Relaxed crystal structures

Pt3Bi2S2 (I213), relaxed in PBE:
{"group": "I2_13", "cell": {"a": 8.568}, "sites": [["Pt", "12b", 0.29, 0, 0.25], ["Bi", "8a", 0.0088, 0.0088, 0.0088], ["S", "8a", 0.272, 0.272, 0.272]]}

LaBiOS2 (P4/nmm), relaxed in PBE:
{"group": "P4/nmm", "origin": 2, "cell": {"a": 4.053, "c": 14.26}, "sites": [["La", "2c", 0.25, 0.25, 0.0879], ["Bi", "2c", 0.25, 0.25, 0.6322], ["S", "2c", 0.25, 0.25, 0.3937], ["S", "2c", 0.25, 0.25, 0.8089], ["O", "2a", 0.75, 0.25, 0]]}

BiIrS (P213), relaxed in PBE:
{"group": "P2_13", "cell": {"a": 6.219}, "sites": [["Ir", "4a", 0.976, 0.976, 0.976], ["Bi", "4a", 0.6299, 0.6299, 0.6299], ["S", "4a", 0.3824, 0.3824, 0.3824]]}

KBiS2 (R-3m), relaxed in PBE:
{"group": "R-3m", "cell": {"a": 4.157, "c": 22.341}, "sites": [["K", "3a", 0, 0, 0], ["Bi", "3b", 0, 0, 0.5], ["S", "6c", 0, 0, 0.2372]]}

NaBiS2 (C2/c), relaxed in PBE:
{"group": "C2/c", "cell": {"a": 8.124, "b": 8.19, "c": 7.258, "beta": 125.39}, "sites": [["Na", "4e", 0, 0.6235, 0.25], ["Bi", "4e", 0, 0.1445, 0.25], ["S", "8f", 0.2476, 0.1365, 0.7315]]}

NaBiS2 (Fd-3m), relaxed in PBE:
{"group": "Fd-3m", "origin": 2, "cell": {"a": 11.597}, "sites": [["Na", "16c", 0, 0, 0], ["Bi", "16d", 0.5, 0.5, 0.5], ["S", "32e", 0.2537, 0.2537, 0.2537]]}

NaBiS2 (R-3m), relaxed in PBE:
{"group": "R-3m", "cell": {"a": 4.071, "c": 20.447}, "sites": [["Na", "3a", 0, 0, 0], ["Bi", "3b", 0, 0, 0.5], ["S", "6c", 0, 0, 0.2459]]}

LiBiS2 (R-3m), relaxed in PBE:
{"group": "R-3m", "cell": {"a": 3.981, "c": 19.036}, "sites": [["Li", "3a", 0, 0, 0], ["Bi", "3b", 0, 0, 0.5], ["S", "6c", 0, 0, 0.2544]]}

Ba4Bi2S (I-42d), relaxed in PBE:
{"group": "I-42d", "cell": {"a": 10.344, "c": 10.697}, "sites": [["Ba", "16e", 0.9324, 0.1973, 0.3081], ["Bi", "8d", 0.6231, 0.25, 0.125], ["S", "4a", 0, 0, 0]]}

AgBiS2 (Fd-3m), relaxed in PBE:
{"group": "Fd-3m", "origin": 2, "cell": {"a": 11.321}, "sites": [["Ag", "16c", 0, 0, 0], ["Bi", "16d", 0.5, 0.5, 0.5], ["S", "32e", 0.2478, 0.2478, 0.2478]]}

BiCuOS (P4/nmm), relaxed in PBE:
{"group": "P4/nmm", "origin": 2, "cell": {"a": 3.895, "c": 8.671}, "sites": [["Bi", "2c", 0.25, 0.25, 0.1485], ["Cu", "2b", 0.75, 0.25, 0.5], ["O", "2a", 0.75, 0.25, 0], ["S", "2c", 0.25, 0.25, 0.6644]]}

AgBiOS (P4/nmm), relaxed in PBE:
{"group": "P4/nmm", "origin": 2, "cell": {"a": 3.978, "c": 9.243}, "sites": [["Bi", "2c", 0.25, 0.25, 0.1363], ["Ag", "2b", 0.75, 0.25, 0.5], ["O", "2a", 0.75, 0.25, 0], ["S", "2c", 0.25, 0.25, 0.6974]]}

Bi2O2S (Pnnm), relaxed in PBE:
{"group": "Pnnm", "cell": {"a": 3.983, "b": 12.082, "c": 3.886}, "sites": [["Bi", "4g", 0.1309, 0.3555, 0], ["O", "4g", 0.5952, 0.2523, 0], ["S", "2a", 0, 0, 0]]}

LaBi3O2S4 (Pmma), relaxed in PBE:
{"group": "Pmma", "cell": {"a": 5.684, "b": 5.681, "c": 14.252}, "sites": [["La", "2e", 0.25, 0, 0.0938], ["Bi", "2f", 0.25, 0.5, 0.9167], ["O", "4g", 0, 0.2549, 0], ["Bi", "2e", 0.25, 0, 0.6341], ["Bi", "2f", 0.25, 0.5, 0.3678], ["S", "2e", 0.25, 0, 0.3929], ["S", "2f", 0.25, 0.5, 0.6043], ["S", "2e", 0.25, 0, 0.8114], ["S", "2f", 0.25, 0.5, 0.1909]]}

Bi2OS2 (P4/nmm), relaxed in PBE:
{"group": "P4/nmm", "origin": 2, "cell": {"a": 3.982, "c": 14.225}, "sites": [["Bi", "2c", 0.25, 0.25, 0.0893], ["Bi", "2c", 0.25, 0.25, 0.6346], ["O", "2a", 0.75, 0.25, 0], ["S", "2c", 0.25, 0.25, 0.3955], ["S", "2c", 0.25, 0.25, 0.8126]]}
